Relaxed crystal structures

ThFe2Si2 (I4/mmm), no spin, relaxed in r2SCAN:
{"group": "I4/mmm", "cell": {"a": 4.032, "c": 9.567}, "sites": [["Th", "2a", 0, 0, 0], ["Fe", "4d", 0, 0.5, 0.25], ["Si", "4e", 0, 0, 0.3595]]}

ThCu2Si2 (I4/mmm), relaxed in r2SCAN:
{"group": "I4/mmm", "cell": {"a": 4.118, "c": 9.747}, "sites": [["Th", "2a", 0, 0, 0], ["Cu", "4d", 0, 0.5, 0.25], ["Si", "4e", 0, 0, 0.3773]]}
